Relaxed structures: amorphous Ni73P18N9

A learned potential made each cell by melting and quenching, and DFT then relaxed it at 0 K.

A cell of the glass, with its volume free (N9Ni71P17), relaxed in r2SCAN:
97
Lattice="10.1615 0 0 0 10.1615 0 0 0 10.1615" pbc="T T T"
Ni 5.515 4.035 0.126
Ni 7.725 6.108 0.178
P 8.301 0.494 0.401
Ni 0.028 5.489 0.374
Ni 5.596 9.703 0.533
P 2.44 9.691 0.582
Ni 2.653 5.608 0.763
Ni 9.051 2.65 0.904
Ni 5.061 6.239 0.947
P 6.559 7.765 1.084
Ni 3.295 7.889 1.418
P 6.877 3.041 1.472
Ni 9.146 7.538 1.62
Ni 1.732 1.391 1.752
Ni 3.272 3.521 1.83
Ni 1.067 8.813 1.948
Ni 5.13 1.878 2.082
Ni 9.48 0.688 2.206
N 0.204 2.308 2.19
Ni 7.524 9.403 2.255
Ni 0.744 4.05 2.381
Ni 3.573 10.153 2.448
N 2.352 5.061 2.525
P 9.222 5.548 2.503
Ni 1.129 6.46 2.535
N 3.348 1.85 2.582
Ni 5.546 4.322 2.707
Ni 7.035 6.309 2.674
Ni 5.259 8.268 2.73
Ni 8.073 3.848 3.064
Ni 3.852 6.049 3.113
Ni 7.292 1.588 3.244
P 5.731 0.135 3.345
P 9.598 8.951 3.337
N 5.616 5.926 3.759
Ni 2.561 8.12 3.785
Ni 1.137 0.149 3.893
Ni 10.063 2.312 3.96
Ni 8.994 7.076 4.051
Ni 2.598 4.282 4.228
Ni 2.998 1.743 4.389
Ni 8.735 0.286 4.588
Ni 9.456 4.831 4.805
Ni 6.632 4.888 4.836
Ni 4.152 9.663 4.79
N 2.997 6.65 4.894
Ni 5.442 2.457 4.97
Ni 4.837 7.251 4.962
Ni 1.2 6.292 5.106
Ni 6.338 0.044 5.53
Ni 8.301 2.581 5.501
Ni 0.221 8.653 5.5
P 2.213 10.072 5.704
Ni 1.085 3.37 5.794
N 6.096 8.241 5.874
P 3.477 3.248 5.965
N 6.676 3.404 5.972
P 9.342 6.67 6.124
Ni 7.908 8.421 6.082
Ni 2.716 7.987 6.232
Ni 0.284 0.985 6.314
N 9.546 3.741 6.278
Ni 3.169 5.486 6.409
P 8.231 0.496 6.657
Ni 3.904 1.109 6.721
Ni 6.196 6.595 6.779
Ni 5.306 4.234 6.864
Ni 7.945 4.644 6.917
Ni 4.935 8.888 7.121
Ni 6.677 2.03 7.278
Ni 0.671 7.235 7.612
Ni 2.378 3.09 7.833
Ni 1.753 9.659 7.8
Ni 9.445 9.254 7.922
Ni 10.07 3.612 8.023
Ni 8.269 6.887 7.995
P 2.892 7.112 8.183
Ni 6.918 9.854 8.232
P 0.894 1.513 8.356
Ni 8.849 1.403 8.604
Ni 4.662 2.598 8.559
P 6.496 5.394 8.622
P 4.955 0.475 8.669
Ni 1.797 5.286 8.667
Ni 4.294 5.538 8.752
Ni 5.899 7.537 9.113
Ni 3.761 8.846 9.234
Ni 7.829 3.805 9.335
Ni 2.821 1.161 9.407
P 9.684 7.359 9.52
P 3.308 3.806 9.773
N 9.616 3.928 9.763
Ni 6.613 1.688 9.864
Ni 1.578 7.712 9.88
Ni 8.021 8.659 9.906
Ni 0.388 0.086 9.989
Ni 1.198 3.184 10.078

A cell of the glass, with its volume free (N9Ni75P19), relaxed in r2SCAN:
103
Lattice="10.3617 0 0 0 10.3617 0 0 0 10.3617" pbc="T T T"
Ni 5.195 0.876 0.079
Ni 1.652 7.903 0.088
Ni 5.943 7.42 0.278
Ni 10.037 1.495 0.387
Ni 1.962 4.795 0.433
Ni 6.112 4.975 0.428
Ni 2.875 0.217 0.556
Ni 8.307 3.572 0.569
Ni 10.118 5.881 0.68
Ni 8.428 7.781 0.733
P 0.818 9.85 0.979
P 0.134 3.553 1.106
Ni 3.629 6.793 1.345
P 7.857 5.723 1.428
N 8.196 9.523 1.371
Ni 4.644 9.096 1.516
Ni 3.338 2.373 1.642
Ni 6.105 2.805 1.604
Ni 7.192 0.701 1.727
P 1.531 6.535 1.954
Ni 4.523 4.516 2.18
Ni 0.065 8.132 2.216
Ni 9.487 0.011 2.32
Ni 6.912 8.802 2.424
Ni 1.459 0.961 2.482
Ni 6.054 6.466 2.488
Ni 2.38 9.018 2.52
N 3.035 3.736 2.744
Ni 1.371 4.397 2.706
Ni 9.174 4.631 2.718
Ni 10.009 2.357 2.83
N 5.952 1.471 2.874
N 4.35 6.154 2.93
Ni 4.277 0.575 2.989
Ni 8.279 6.915 3.324
N 5.293 9.194 3.306
Ni 2.852 6.89 3.72
Ni 6.88 4.406 3.759
Ni 0.347 6.415 3.85
Ni 2.768 2.558 4.041
N 9.597 8.02 4.02
Ni 5.276 2.537 4.142
Ni 6.408 0.187 4.194
P 2.333 0.119 4.262
P 8.596 3.15 4.252
Ni 0.3 9.516 4.332
Ni 8.751 1.035 4.506
Ni 6.117 7.922 4.471
Ni 4.932 5.773 4.648
Ni 0.302 3.917 4.728
Ni 3.964 9.045 4.66
Ni 8.235 9.01 4.896
Ni 0.795 1.484 4.977
N 5.53 4.075 5.008
Ni 8.618 4.997 5.516
N 0.038 5.633 5.496
Ni 3.843 1.052 5.675
Ni 1.872 5.494 5.743
P 2.855 7.487 5.791
Ni 9.733 7.403 5.864
P 1.953 3.148 6
Ni 7.766 2.647 6.24
Ni 4.102 3.549 6.151
P 7.684 0.449 6.296
Ni 2.021 9.508 6.272
P 5.86 7.101 6.433
Ni 6.013 9.416 6.41
Ni 6.298 4.735 6.55
Ni 9.925 0.492 6.815
Ni 3.96 5.915 6.851
Ni 10.281 3 6.965
Ni 7.848 6.671 7.23
P 0.151 8.848 7.292
Ni 2.004 1.419 7.37
Ni 10.206 5.491 7.37
P 4.377 0.067 7.512
Ni 4.173 8.168 7.48
Ni 8.323 9.135 7.592
P 8.343 4.292 7.691
Ni 1.724 7.408 7.692
Ni 2.292 4.189 7.989
Ni 6.448 0.969 8.08
P 4.577 4.354 8.214
Ni 4.117 2.066 8.401
Ni 5.791 6.23 8.535
P 0.296 1.661 8.633
Ni 8.571 2.177 8.601
Ni 2.707 9.588 8.725
Ni 6.538 3.58 8.845
Ni 9.826 7.518 8.945
Ni 5.735 9.206 9.024
P 1.088 5.896 9.143
P 7.495 7.828 9.108
Ni 0.259 9.937 9.218
Ni 10.288 3.923 9.314
Ni 3.382 6.153 9.288
Ni 8.136 5.661 9.477
Ni 1.916 2.414 9.862
P 3.952 8.209 9.954
Ni 8.007 10.094 9.972
N 3.636 1.831 10.232
P 7.111 1.829 10.152
Ni 4.133 3.727 10.194

A cell of the glass, with its volume free (N9Ni71P17), relaxed in r2SCAN:
97
Lattice="10.1119 0 0 0 10.1119 0 0 0 10.1119" pbc="T T T"
Ni 8.329 2.695 0.275
Ni 2.902 7.247 0.302
P 2.37 9.63 0.413
P 5.352 4.634 0.52
P 9.863 4.144 0.719
Ni 0.017 6.579 0.809
Ni 5.5 7.519 0.75
Ni 0.656 0.914 0.867
N 5.037 1.398 0.892
Ni 1.614 3.196 1.319
Ni 7.958 5.071 1.421
P 8.554 0.928 1.476
Ni 3.15 1.231 1.474
Ni 9.269 8.863 1.474
Ni 6.883 9.552 1.485
Ni 6.082 2.896 1.605
Ni 3.388 4.936 1.552
P 7.513 7.352 1.784
Ni 3.81 8.903 1.995
N 0.499 7.886 2.2
P 4.101 6.846 2.448
Ni 5.748 5.394 2.494
Ni 1.925 6.837 2.546
Ni 1.515 9.411 2.507
Ni 9.225 2.885 2.597
Ni 5.115 0.833 2.711
Ni 0.259 4.963 2.699
Ni 9.768 0.613 3.249
P 7.292 3.799 3.224
Ni 5.882 7.967 3.222
Ni 4.132 3.085 3.339
P 2.16 4.01 3.293
Ni 7.354 1.433 3.37
Ni 1.804 1.826 3.351
N 6.462 9.848 3.367
Ni 7.929 6.346 3.627
P 3.234 0.15 3.684
Ni 8.027 8.98 3.855
N 9.715 6.083 4.028
Ni 0.198 7.851 4.086
Ni 3.716 5.43 4.188
Ni 3.306 8.079 4.266
Ni 1.312 5.713 4.732
N 9.644 9.559 4.69
Ni 0.62 3.401 4.783
Ni 6.275 4.875 4.884
Ni 5.53 9.857 4.974
Ni 1.301 0.1 5.065
Ni 8.289 3.237 5.085
Ni 3.613 1.429 5.35
Ni 8.629 0.841 5.417
P 4.464 3.649 5.418
Ni 6.105 2.2 5.615
Ni 9.113 5.586 5.641
Ni 6.528 7.681 5.589
P 2.857 6.646 5.884
Ni 9.168 8.551 6.16
N 6.546 6.014 6.333
P 9.832 2.313 6.411
Ni 2.7 4.5 6.506
Ni 1.564 8.292 6.538
Ni 4.801 5.685 6.722
Ni 4.251 8.168 6.654
N 5.886 9.107 6.663
Ni 1.809 2.245 6.794
P 2.513 0.167 6.957
Ni 7.34 4.484 7.065
Ni 7.341 0.063 7.276
Ni 0.39 4.268 7.272
Ni 4.744 0.353 7.44
Ni 4.28 2.831 7.436
N 9.048 5.384 7.444
Ni 7.814 6.876 7.446
Ni 0.199 0.408 7.514
P 6.243 1.95 7.751
Ni 8.358 2.33 7.942
Ni 2.467 6.576 8.031
Ni 10.087 6.783 8.16
P 8.856 8.761 8.257
Ni 6.095 8.549 8.538
P 2.442 3.386 8.608
Ni 3.037 8.928 8.571
P 4.487 7.151 8.829
Ni 2.435 1.175 9.014
Ni 3.957 4.956 9.003
Ni 6.451 3.564 9.113
Ni 8.664 4.866 9.138
Ni 6.272 5.937 9.144
Ni 0.419 2.65 9.2
Ni 0.685 8.693 9.432
Ni 8.842 0.383 9.497
N 1.258 6.877 9.516
Ni 1.436 5 9.676
Ni 6.526 1.165 9.772
Ni 8.037 7.461 9.839
Ni 4.199 2.779 10.043
Ni 4.609 9.934 10.102

A cell of the glass, with its volume free (N9Ni75P19), relaxed in r2SCAN:
103
Lattice="10.3194 0 0 0 10.3194 0 0 0 10.3194" pbc="T T T"
Ni 4.019 4.213 0.083
N 3.834 6.102 0.053
Ni 1.188 10.224 0.157
Ni 9.251 1.162 0.42
P 6.336 8.137 0.424
Ni 5.306 10.087 0.406
Ni 3.213 1.764 0.499
Ni 0.673 7.822 0.585
N 10.239 2.776 0.693
Ni 5.513 2.225 0.794
Ni 5.429 6.195 0.988
P 0.866 5.617 1.09
P 7.137 0.771 1.152
Ni 7.8 5.286 1.318
Ni 8.228 9.124 1.352
P 5.854 4.152 1.539
Ni 2.824 6.561 1.52
Ni 1.128 1.893 1.684
N 1.357 9.189 1.733
Ni 3.115 9.882 1.706
Ni 7.719 2.824 1.757
Ni 2.259 4.062 1.882
Ni 9.952 4.006 2.116
Ni 9.521 6.672 2.331
Ni 4.842 8.229 2.262
Ni 10.287 10.157 2.403
Ni 5.299 0.641 2.692
P 3.17 1.514 2.699
N 8.097 7.88 2.704
Ni 4.364 3.335 2.929
Ni 6.797 6.682 3.132
Ni 7.989 0.813 3.234
Ni 1.951 8.227 3.183
Ni 1.316 5.702 3.35
Ni 6.625 4.44 3.453
Ni 4.285 5.798 3.455
N 2.881 4.553 3.59
N 0.424 7.286 3.642
Ni 6.782 8.959 3.623
Ni 10.209 2.081 3.666
P 8.431 3.31 3.799
Ni 1.844 0.331 4.035
Ni 9.298 8.444 3.984
Ni 2.06 2.919 4.212
P 5.248 7.522 4.441
Ni 4.074 9.444 4.363
P 9.804 0.225 4.562
Ni 6.506 2.373 4.631
Ni 4.13 1.595 4.715
P 5.98 0.328 4.771
Ni 10.159 4.237 4.964
Ni 4.933 4.127 5.237
Ni 3.171 7.379 5.301
Ni 2.549 4.928 5.432
Ni 0.484 6.842 5.371
Ni 8.767 2.091 5.638
Ni 7.926 10.034 5.559
Ni 7.579 4.368 5.658
Ni 7.643 7.376 5.673
P 2.257 9.325 5.808
Ni 0.846 1.233 6.066
P 9.104 5.772 6.094
Ni 10.188 9.204 6.239
Ni 5.299 6.345 6.333
Ni 5.776 9.036 6.278
P 1.364 3.29 6.385
P 4.359 2.605 6.618
Ni 3.733 0.391 6.812
Ni 6.181 1.251 6.955
P 3.088 6.168 7.141
Ni 0.694 5.189 7.279
Ni 1.52 7.611 7.373
P 8.127 8.877 7.403
P 7.847 2.791 7.476
Ni 5.942 3.868 7.509
Ni 9.431 7.207 7.616
Ni 8.663 0.696 7.705
Ni 3.896 8.292 7.709
Ni 3.03 4.044 7.81
N 6.275 5.714 7.783
Ni 1.543 9.942 7.823
Ni 10.024 2.865 7.853
Ni 8.1 5.064 8.007
Ni 6.56 7.524 8.227
Ni 2.009 1.896 8.274
P 5.291 10 8.35
Ni 4.544 2.078 8.745
Ni 4.679 5.885 8.695
P 0.115 0.918 8.841
Ni 9.715 9.138 9.1
Ni 7.119 1.87 9.339
Ni 2.237 6.17 9.328
P 2.037 8.45 9.313
Ni 7.257 9.656 9.331
Ni 3.384 10.188 9.334
N 2.961 2.984 9.46
Ni 10.121 5.793 9.525
Ni 6.534 4.332 9.81
N 8.303 5.358 9.873
Ni 8.983 3.611 10.007
Ni 1.257 3.718 9.96
Ni 8.227 7.216 10.057
Ni 4.058 7.96 10.212

A cell of the glass, with its volume free (N9Ni71P17), relaxed in r2SCAN:
97
Lattice="10.1077 0 0 0 10.1077 0 0 0 10.1077" pbc="T T T"
Ni 3.786 8.731 0.024
N 6.729 3.541 0.128
P 1.672 5.102 0.216
Ni 3.98 5.287 0.193
Ni 8.34 6.971 0.478
Ni 6.851 1.779 0.77
P 1.718 9.241 0.807
Ni 8.366 4.248 0.898
Ni 3.224 0.803 1.004
Ni 2.267 7.088 1.042
N 8.475 8.722 1.053
Ni 0.705 3.423 1.369
Ni 5.334 7.028 1.422
Ni 5.932 3.951 1.727
Ni 0.173 5.882 1.654
Ni 5.582 9.526 1.778
Ni 8.416 0.239 2.001
Ni 0.825 0.949 2.003
P 9.095 2.359 2.055
P 2.534 2.514 2.149
P 7.125 5.852 2.138
Ni 10.092 8.354 2.103
Ni 2.686 4.809 2.206
Ni 4.921 1.701 2.43
Ni 7.513 8.016 2.55
Ni 3.148 8.877 2.539
P 3.636 6.746 2.796
Ni 7.318 2.475 3.22
Ni 9.06 4.48 3.281
N 5.431 3.217 3.391
Ni 5.036 5.169 3.504
N 0.243 5.901 3.452
Ni 1.624 7.128 3.591
Ni 2.777 0.963 3.736
Ni 5.302 7.869 3.837
P 4.695 10.006 3.807
Ni 6.837 0.082 3.854
Ni 3.599 3.266 3.908
P 8.806 9.36 4.018
Ni 0.883 9.381 4.073
Ni 9.541 1.403 4.195
Ni 9.385 7.24 4.296
Ni 1.436 4.811 4.363
Ni 7.167 5.966 4.358
N 1.217 0.871 4.755
Ni 5.551 1.944 4.769
Ni 3.552 6.407 5.036
P 9.748 3.502 5.08
Ni 3.257 8.847 5.064
Ni 1.588 2.534 5.225
Ni 7.638 3.477 5.402
Ni 7.536 8.296 5.512
P 5.388 5.229 5.705
N 8.32 6.607 5.656
Ni 5.443 9.799 5.907
Ni 7.651 0.88 6.021
Ni 3.375 4.192 6.101
Ni 1.143 7.983 6.107
Ni 3.688 1.612 6.281
Ni 5.446 7.327 6.375
Ni 1.555 0.253 6.474
P 1.936 6.049 6.457
Ni 0.812 4.294 6.669
Ni 5.633 3.239 6.831
Ni 7.311 5.526 6.804
Ni 9.655 6.274 6.85
N 7.344 2.482 6.981
Ni 9.225 2.606 7.056
P 3.552 9.568 7.076
N 0.409 9.133 7.341
P 7.313 9.318 7.473
Ni 3.318 7.411 7.633
Ni 1.693 2.391 7.714
Ni 4.9 5.337 7.921
Ni 9.495 0.433 7.971
P 3.73 3.146 7.982
Ni 9.115 8.218 8.096
Ni 6.728 1.219 8.271
Ni 2.455 4.987 8.323
Ni 5.291 9.167 8.325
Ni 6.881 7.299 8.453
N 0.097 2.114 8.615
Ni 7.508 3.633 8.554
Ni 1.705 8.99 8.628
Ni 3.613 0.967 8.676
P 8.545 5.744 8.737
Ni 0.004 4.029 9.021
Ni 0.461 6.559 9.279
P 4.884 7.037 9.296
Ni 5.124 2.874 9.583
Ni 1.273 1.173 9.736
Ni 6.448 5.418 9.926
Ni 7.325 9.469 9.877
Ni 9.055 1.835 10.028
P 5.268 0.514 10.063
Ni 2.727 3.138 10.082
Ni 9.823 9.388 10.104

A cell of the glass, with its volume free (N9Ni75P19), relaxed in r2SCAN:
103
Lattice="10.3219 0 0 0 10.3219 0 0 0 10.3219" pbc="T T T"
Ni 0.848 9.331 0.04
Ni 5.987 5.644 0.259
P -0.001 7.308 0.341
Ni 4.636 3.604 0.397
P 0.797 3.909 0.369
Ni 5.517 0.08 0.51
P 9.581 0.526 0.552
Ni 3.302 9.233 0.808
Ni 7.24 3.481 0.875
Ni 6.492 8.043 0.891
Ni 8.853 8.796 0.963
P 2.077 0.582 1.14
Ni 2.602 4.986 1.305
Ni 7.574 1.079 1.436
Ni 4.242 6.88 1.374
Ni 1.829 7.359 1.354
Ni 9.758 2.621 1.539
Ni 2.101 2.656 1.532
Ni 10.149 5.496 1.573
Ni 4.117 1.312 1.988
N 6.044 6.59 1.973
N 8.089 2.61 2.399
P 4.045 3.426 2.423
Ni 7.879 6.692 2.416
Ni 4.956 9.037 2.404
Ni 1.391 9.423 2.549
Ni 5.755 4.814 2.615
N 2.781 6.378 2.61
Ni 9.585 0.252 2.769
Ni 7.296 9.349 2.779
Ni 8.251 4.352 3.03
Ni 6.211 2.5 3.087
P 5.622 0.451 3.312
Ni 9.644 8.152 3.445
Ni 3.256 7.894 3.49
Ni 0.648 4.139 3.575
Ni 1.249 6.637 3.702
Ni 5.648 6.988 3.724
Ni 3.168 4.923 3.783
P 9.555 5.907 3.802
Ni 2.81 2.358 3.914
Ni 3.336 10.288 3.87
Ni 9.092 2.312 3.969
P 1.179 0.664 4.077
N 6.609 4.198 4.147
N 8.593 9.569 4.068
Ni 7.285 0.491 4.747
N 2.106 3.782 4.893
Ni 7.617 8.196 4.861
Ni 5.273 9.077 4.872
Ni 7.528 5.641 4.952
Ni 1.09 8.889 5.014
Ni 4.977 1.386 5.253
Ni 9.681 0.247 5.36
Ni 0.861 2.453 5.369
Ni 7.114 2.916 5.379
Ni 5.258 4.629 5.469
P 3.142 8.798 5.529
Ni 3.714 6.711 5.574
Ni 1.564 5.298 5.746
Ni 9.503 4.413 5.816
Ni 9.753 6.964 5.797
Ni 2.45 0.562 6.03
N 7.829 7.004 6.237
P 9.199 2.354 6.277
Ni 3.241 3.075 6.346
Ni 5.988 6.951 6.488
P 6.137 10.149 6.533
N 4.629 5.749 6.78
P 5.485 2.886 6.937
Ni 1.758 7.583 7.074
P 0.263 9.271 7.119
Ni 7.944 0.9 7.153
Ni 7.926 8.644 7.201
Ni 4.435 8.816 7.204
Ni 0.271 1.117 7.514
P 0.3 5.689 7.503
Ni 4.433 1.035 7.641
Ni 7.727 3.418 7.587
Ni 0.919 3.576 7.596
Ni 3.069 5.503 7.739
Ni 8.312 5.914 7.668
P 2.316 1.851 8.002
Ni 5.451 4.811 8.229
Ni 2.202 9.896 8.314
Ni 10.037 7.605 8.504
Ni 6.417 10.057 8.708
Ni 9.206 9.894 8.893
Ni 5.62 7.613 8.999
Ni 6.012 2.463 9.102
P 4.254 9.468 9.24
Ni 9.539 4.297 9.251
P 7.386 4.584 9.349
Ni 3.046 7.552 9.324
P 7.712 8.301 9.345
Ni 2.586 3.643 9.398
Ni 8.44 1.84 9.488
Ni 1.218 5.81 9.516
P 3.86 5.564 9.792
Ni 3.466 1.282 9.871
Ni 0.83 1.73 9.883
N 6.808 1.106 10.005
Ni 8.362 6.441 10.25
